Relaxed structures from a DFT study of one Ti atom on free-standing monolayer 1T-HfS2 with two S vacancies, one in each face and as close as they can be

They can include metastable forms and reference structures, such as a clean host or a free molecule. Learned potentials proposed many of the starting structures, and made any amorphous part.

A slab (Hf16S30Ti), relaxed in r2SCAN+rVV10:
47
Lattice="14.5334 0 0 -7.2667 12.5863 0 0 0 17" pbc="T T F"
S 0.896 2.574 6.809
S 11.738 2.621 6.841
S 4.605 2.662 6.843
S -0.931 5.756 6.837
S -2.75 8.905 6.838
S 8.137 8.858 6.841
S -4.591 12.079 6.809
S 8.175 2.619 6.918
S 2.763 5.783 6.858
S 6.354 5.773 6.919
S 9.974 5.761 6.866
S 0.93 8.93 6.876
S 4.554 9.005 6.947
S 2.807 12.031 6.947
S -0.879 12.092 6.858
Hf 2.852 1.649 8.139
Hf -0.96 1.72 8.178
Hf -6.259 10.899 8.176
Hf 11.759 4.742 8.314
Hf 0.915 4.758 8.255
Hf 2.714 7.849 8.308
Hf 9.984 7.816 8.315
Hf -0.922 7.861 8.253
Hf -2.691 11.003 8.256
Hf 0.886 11.016 8.308
Hf 6.412 1.573 8.373
Hf 9.98 1.563 8.362
Hf 8.173 4.721 8.379
Hf 4.566 4.77 8.373
Hf 6.342 7.865 8.361
Hf 4.405 10.936 8.572
S 4.449 0.522 9.697
S -0.87 3.597 9.717
S 2.675 3.596 9.697
S -2.717 6.825 9.749
S 0.88 6.794 9.727
S -4.589 10.038 9.717
S -0.944 9.955 9.727
S 8.157 0.502 9.813
S 11.859 0.585 9.803
S 6.349 3.668 9.808
S 10.006 3.681 9.803
S 4.511 6.817 9.813
S 8.189 6.829 9.803
S 6.434 9.981 9.803
S 2.656 9.927 9.892
Ti 6.783 12.309 10.191

A slab (Hf16S30Ti), relaxed in r2SCAN+rVV10:
47
Lattice="14.5334 0 0 -7.2667 12.5863 0 0 0 17" pbc="T T F"
S 0.766 2.659 6.681
S 4.704 2.72 6.736
S -4.587 11.926 6.682
S -0.966 5.763 6.877
S 2.754 5.785 6.859
S -2.762 8.874 6.88
S 0.91 8.922 6.923
S -0.887 12.088 6.865
S 8.235 2.644 6.975
S 11.861 2.588 7.004
S 6.407 5.815 6.969
S 9.981 5.764 6.975
S 4.563 9.001 7.024
S 8.168 8.981 7.002
S 2.805 12.043 7.023
Hf 2.732 1.581 7.731
Hf 0.897 4.75 8.237
Hf -2.704 10.988 8.239
Hf 6.362 1.602 8.334
Hf 4.564 4.713 8.33
Hf 2.69 7.803 8.341
Hf -0.921 7.856 8.321
Hf 0.833 11.018 8.347
Hf 9.999 1.577 8.448
Hf -0.818 1.671 8.394
Hf 11.788 4.733 8.396
Hf 9.993 7.839 8.391
Hf 6.361 7.869 8.445
Hf -6.231 11.04 8.393
Hf 8.172 4.72 8.467
Hf 4.329 10.895 8.634
S 4.341 0.58 9.615
S 2.676 3.479 9.616
S 8.13 0.523 9.811
S 11.967 0.515 9.783
S -0.797 3.636 9.826
S 6.305 3.643 9.828
S -2.703 6.831 9.824
S 0.892 6.766 9.767
S 4.516 6.783 9.809
S -0.963 9.976 9.77
S -4.518 10.075 9.824
S 6.428 10.108 9.782
S 10.023 3.668 9.892
S 8.187 6.849 9.888
S 2.6 9.894 9.932
Ti 1.984 1.166 10.319

A slab (Hf16S30Ti, net moment 2 μB), relaxed in r2SCAN+rVV10:
47
Lattice="14.5334 0 0 -7.2667 12.5863 0 0 0 17" pbc="T T F"
S -4.51 12.014 6.584
S 4.607 2.638 6.831
S -2.713 8.901 6.832
S -0.863 12.081 6.832
S 0.823 2.593 6.877
S 8.216 2.629 6.943
S -0.933 5.748 6.913
S 2.733 5.751 6.88
S 6.35 5.789 6.93
S 9.975 5.765 6.898
S 0.917 8.917 6.918
S 8.181 8.916 6.856
S 11.837 2.584 6.961
S 4.514 9.002 6.987
S 2.785 12.039 7.022
Hf 2.729 1.456 8.06
Hf -6.144 11.042 8.222
Hf 6.313 1.563 8.317
Hf 0.936 4.721 8.322
Hf 11.746 4.817 8.345
Hf -4.547 7.932 8.299
Hf -0.957 7.894 8.287
Hf 6.39 7.897 8.34
Hf 0.778 11.019 8.326
Hf -2.768 11.06 8.252
Hf 9.931 1.581 8.425
Hf -0.952 1.766 8.42
Hf 4.555 4.679 8.372
Hf 8.157 4.744 8.385
Hf 2.689 7.779 8.351
Hf 4.286 10.872 8.616
S 6.463 10.168 9.626
S 2.684 3.518 9.687
S 8.152 0.507 9.816
S 11.933 0.501 9.768
S 4.508 0.57 9.757
S -0.881 3.683 9.843
S 6.346 3.665 9.807
S 9.993 3.694 9.821
S -2.727 6.841 9.79
S 0.88 6.793 9.767
S 4.547 6.813 9.779
S 8.172 6.865 9.799
S -4.535 9.998 9.797
S -0.986 9.981 9.764
S 2.588 9.878 9.927
Ti -4.858 12.277 10.416

A slab (Hf16S30Ti), relaxed in r2SCAN+rVV10:
47
Lattice="14.5334 0 0 -7.2667 12.5863 0 0 0 17" pbc="T T F"
S 0.907 2.586 6.823
S 11.736 2.613 6.824
S -0.924 5.762 6.849
S 2.759 5.777 6.845
S 9.964 5.755 6.835
S -2.74 8.908 6.85
S 8.129 8.86 6.824
S -4.576 12.083 6.824
S -0.886 12.09 6.845
S 8.166 2.618 6.933
S 4.589 2.652 6.852
S 6.348 5.767 6.933
S 0.929 8.929 6.877
S 4.55 9.005 6.964
S 2.806 12.028 6.964
Hf 2.834 1.64 8.163
Hf -0.961 1.755 8.175
Hf -6.23 10.88 8.176
Hf 9.965 1.569 8.343
Hf 0.916 4.76 8.271
Hf 11.754 4.755 8.298
Hf 2.705 7.836 8.316
Hf 6.339 7.85 8.344
Hf 9.992 7.805 8.298
Hf -0.922 7.861 8.259
Hf -2.689 11.003 8.27
Hf 0.87 11.014 8.315
Hf 6.393 1.562 8.385
Hf 8.169 4.719 8.387
Hf 4.547 4.76 8.385
Hf 4.382 10.923 8.587
S 4.454 0.522 9.711
S -0.877 3.603 9.735
S 2.677 3.6 9.712
S -2.717 6.825 9.749
S 0.879 6.799 9.73
S -4.587 10.029 9.735
S -0.941 9.952 9.73
S 8.171 0.51 9.818
S 11.867 0.579 9.79
S 6.349 3.668 9.826
S 10.009 3.679 9.784
S 4.524 6.825 9.819
S 8.188 6.832 9.784
S 6.433 9.991 9.791
S 2.653 9.925 9.92
Ti 6.833 12.339 10.177

A slab (Hf16S30Ti), relaxed in r2SCAN+rVV10:
47
Lattice="14.5334 0 0 -7.2667 12.5863 0 0 0 17" pbc="T T F"
Ti 0.921 0.533 6.611
S 11.761 2.655 7.32
S 0.89 2.766 7.258
S -4.439 12.012 7.292
S 6.245 12.036 7.25
S 4.514 2.686 7.384
S 8.035 2.73 7.379
S 4.516 8.87 7.413
S 8.137 8.907 7.381
S -0.926 12.1 7.446
S 2.688 12.096 7.413
S -0.953 5.801 7.465
S 2.705 5.815 7.489
S 6.305 5.799 7.518
S 9.935 5.796 7.492
S -2.743 8.908 7.459
S 0.883 8.923 7.485
Hf -0.918 1.673 8.583
Hf 9.791 1.68 8.63
Hf 2.719 1.611 8.693
Hf 4.533 10.933 8.702
Hf 8.144 11.005 8.677
Hf 6.251 1.573 8.914
Hf 0.87 4.703 8.891
Hf 11.776 4.761 8.888
Hf -4.554 7.923 8.904
Hf -0.945 7.886 8.93
Hf 6.326 7.894 8.939
Hf -2.783 11.042 8.882
Hf 0.861 11.037 8.891
Hf 4.469 4.748 8.966
Hf 8.112 4.791 8.958
Hf 2.658 7.863 8.965
S 4.424 0.565 10.297
S 8.203 0.603 10.259
S -0.961 3.522 10.257
S 2.652 3.589 10.306
S 9.981 3.588 10.262
S -0.943 10.007 10.335
S -4.649 10.052 10.286
S 2.772 10.065 10.286
S 6.335 10.126 10.258
S 6.312 3.677 10.355
S -2.767 6.818 10.357
S 0.863 6.801 10.37
S 4.512 6.859 10.389
S 8.15 6.875 10.372

A slab (Hf16S30Ti, net moment 2 μB), relaxed in r2SCAN+rVV10:
47
Lattice="14.5334 0 0 -7.2667 12.5863 0 0 0 17" pbc="T T F"
S 11.799 2.583 6.586
S 4.65 2.69 6.558
S -0.941 5.752 6.64
S 0.833 2.51 6.722
S 8.197 2.622 6.687
S 2.725 5.764 6.653
S 6.378 5.796 6.692
S 9.986 5.776 6.662
S -2.762 8.908 6.67
S 0.905 8.926 6.656
S 8.156 8.928 6.676
S 4.557 8.999 6.74
S -4.655 12.068 6.694
S -0.898 12.094 6.666
S 2.779 12.058 6.723
Hf 2.909 1.703 7.849
Hf 6.467 1.601 8.145
Hf 13.443 1.69 8.138
Hf 0.857 4.689 8.062
Hf 8.226 4.699 8.127
Hf 4.577 4.774 8.111
Hf -0.909 7.815 8.057
Hf 2.684 7.839 8.07
Hf 10.03 7.763 8.136
Hf 8.216 10.872 8.104
Hf -2.699 11.011 8.069
Hf 0.908 11.024 8.094
Hf 10.059 1.62 8.192
Hf 11.788 4.647 8.156
Hf 6.35 7.854 8.158
Hf 4.439 11 8.271
S 4.462 0.565 9.451
S 2.722 3.592 9.469
S 0.901 6.811 9.526
S -4.568 10.007 9.543
S -0.938 9.962 9.507
S 8.177 0.514 9.596
S -0.836 3.693 9.63
S 6.338 3.68 9.565
S -2.703 6.803 9.58
S 4.511 6.822 9.564
S 8.178 6.842 9.583
S 2.672 9.955 9.61
S 6.396 10.008 9.559
S 11.82 0.464 9.698
S 9.917 3.728 9.667
Ti 11.8 2.649 10.442

A slab (Hf16S30Ti), relaxed in r2SCAN+rVV10:
47
Lattice="14.5334 0 0 -7.2667 12.5863 0 0 0 17" pbc="T T F"
S 11.318 2.939 6.661
S 7.94 2.778 6.997
S 4.664 2.766 7.058
S -0.983 5.908 7.051
S 9.757 5.943 7.127
S 0.906 2.508 7.23
S 2.676 5.812 7.209
S -2.822 8.912 7.201
S -4.691 11.87 7.198
S -0.885 12.048 7.166
S 6.21 5.859 7.314
S 0.92 8.93 7.258
S 4.528 8.919 7.35
S 8.023 9.029 7.416
S 2.926 12.086 7.396
Ti 13.196 2.225 7.744
Hf 3.032 1.423 8.258
Hf 9.71 1.821 8.261
Hf 11.648 4.83 8.412
Hf 0.752 4.775 8.538
Hf 6.327 1.602 8.631
Hf -0.969 7.862 8.613
Hf -2.686 10.986 8.6
S 13.486 0.089 8.717
Hf 4.402 4.672 8.699
Hf 8.038 4.832 8.663
Hf 9.941 7.867 8.707
Hf 0.876 11.033 8.659
Hf 2.599 7.768 8.754
Hf 6.272 7.804 8.893
Hf 4.45 10.752 8.86
Hf 8.212 10.943 8.929
Hf 0.569 1.832 9.726
S -1.163 3.578 9.779
S 2.542 3.425 9.942
S 9.938 3.627 9.907
S 4.495 0.529 10.032
S 8.232 0.636 9.955
S -2.763 6.796 10.048
S 6.293 3.66 10.1
S 0.769 6.74 10.138
S -0.924 9.984 10.071
S 4.401 6.729 10.223
S 8.164 6.783 10.232
S -4.505 10.009 10.231
S 2.651 9.958 10.244
S 6.329 9.908 10.338

A slab (Hf16S30Ti), relaxed in r2SCAN+rVV10:
47
Lattice="14.5334 0 0 -7.2667 12.5863 0 0 0 17" pbc="T T F"
S 0.872 2.639 6.925
S 4.617 2.686 6.911
Ti 12.261 0.219 7.016
S 8.197 2.625 6.963
S -0.94 5.782 6.989
S 2.754 5.791 6.977
S 9.986 5.759 7.006
S -2.767 8.906 6.952
S 0.892 8.92 7.01
S 8.079 8.931 7.012
S -4.67 12.066 6.955
S -0.897 12.069 6.971
S 11.961 2.583 7.084
S 6.362 5.785 7.052
S 4.559 8.976 7.119
S 2.793 11.932 7.136
Hf 2.843 1.655 8.185
Hf 6.399 1.561 8.441
Hf 9.952 1.605 8.417
Hf 0.919 4.813 8.388
Hf 10.005 7.829 8.438
Hf -0.945 7.891 8.418
Hf 8.145 10.941 8.365
Hf -2.728 11.028 8.357
Hf -2.706 4.697 8.482
Hf 4.556 4.739 8.482
Hf 8.201 4.719 8.485
Hf 2.652 7.84 8.454
Hf 6.342 7.801 8.542
Hf 0.897 11.009 8.488
Hf -0.658 1.798 8.648
Hf 4.424 10.719 8.872
S 11.978 0.494 9.602
S 4.447 0.554 9.78
S 2.692 3.596 9.798
S -4.618 10.044 9.813
S 8.154 0.541 9.904
S 6.357 3.651 9.883
S 9.995 3.656 9.91
S -2.746 6.848 9.885
S 0.869 6.815 9.891
S 4.497 6.784 9.937
S 8.211 6.806 9.929
S -1.005 9.982 9.857
S -0.839 3.837 10.001
S 6.466 9.936 10
S 2.509 9.83 10.089

A slab (Hf16S30Ti), relaxed in r2SCAN+rVV10:
47
Lattice="14.5334 0 0 -7.2667 12.5863 0 0 0 17" pbc="T T F"
S -0.868 5.726 6.627
S 2.771 5.742 6.611
S 6.42 5.801 6.63
S 10.049 5.784 6.643
S 0.97 8.924 6.644
S 0.947 2.476 6.742
S 4.51 2.536 6.714
S 11.932 2.549 6.714
S 8.225 2.594 6.665
S -2.698 9.013 6.738
S 4.631 9.012 6.694
S 8.243 9.079 6.743
S -0.921 11.999 6.74
S 2.858 12.036 6.703
Hf 4.624 4.739 8.036
Hf -0.829 7.81 8.041
Hf 2.814 7.853 8.034
Hf 6.422 1.564 8.108
Hf 10.066 1.559 8.117
Hf -2.697 4.678 8.096
Hf 0.956 4.708 8.061
Hf 8.227 4.715 8.07
Hf -4.493 7.84 8.112
Hf 6.412 7.899 8.109
Hf 1.032 11.029 8.085
Hf -0.862 1.596 8.323
Hf 2.749 1.669 8.298
Hf 4.564 10.99 8.307
Hf -2.508 10.922 8.369
Hf 8.2 10.928 8.417
S 6.399 3.678 9.515
S 10.025 3.694 9.541
S -2.652 6.806 9.508
S 0.977 6.802 9.481
S 4.578 6.787 9.511
S 8.236 6.801 9.535
S 4.594 0.505 9.586
S 8.208 0.501 9.554
S -0.854 3.695 9.619
S 2.766 3.731 9.587
S -0.752 9.872 9.62
S 2.769 9.915 9.616
S 1.037 0.566 9.75
S 11.722 0.59 9.708
S 6.392 9.835 9.742
S -4.478 9.946 9.68
Ti 6.362 12.069 10.389

A slab (Hf16S30Ti, net moment 2 μB), relaxed in r2SCAN+rVV10:
47
Lattice="14.5334 0 0 -7.2667 12.5863 0 0 0 17" pbc="T T F"
S -4.676 11.895 6.847
S 4.583 2.708 6.946
S -0.829 12.099 6.918
S 11.617 2.82 6.951
S -0.987 5.759 6.978
S -2.775 8.851 6.952
S 0.989 8.931 6.99
S 8.159 2.682 7.057
S 2.69 5.747 7.083
S 9.854 5.786 7.114
S 0.419 2.271 7.204
S 6.251 5.773 7.233
S 8.045 8.927 7.181
S 3.136 12.137 7.205
S 4.627 9.016 7.279
Ti 12.776 0.784 7.432
Hf 2.774 1.44 8.038
Hf -2.627 10.993 8.287
Hf 0.77 4.773 8.436
Hf -0.916 7.898 8.384
Hf 1.054 11.078 8.38
Hf 6.379 1.573 8.451
Hf 9.969 1.692 8.51
Hf 11.747 4.732 8.509
Hf 2.681 7.846 8.498
Hf 9.975 7.853 8.514
Hf -6.334 10.971 8.526
Hf 4.398 4.618 8.588
Hf 8.109 4.721 8.614
Hf 6.289 7.78 8.713
Hf 4.579 10.911 8.941
Hf 0.019 1.688 9.529
S 4.398 0.479 9.688
S 12.173 0.737 9.771
S 2.376 3.302 9.757
S -0.886 10.026 9.759
S 8.15 0.52 9.887
S 0.844 6.815 9.899
S -2.704 6.918 9.897
S -4.503 10.06 9.853
S 6.249 3.578 9.981
S 9.963 3.701 10.028
S 4.411 6.745 10.049
S 8.206 6.807 10.048
S 2.593 9.939 10.032
S -0.999 3.906 10.067
S 6.509 9.972 10.153
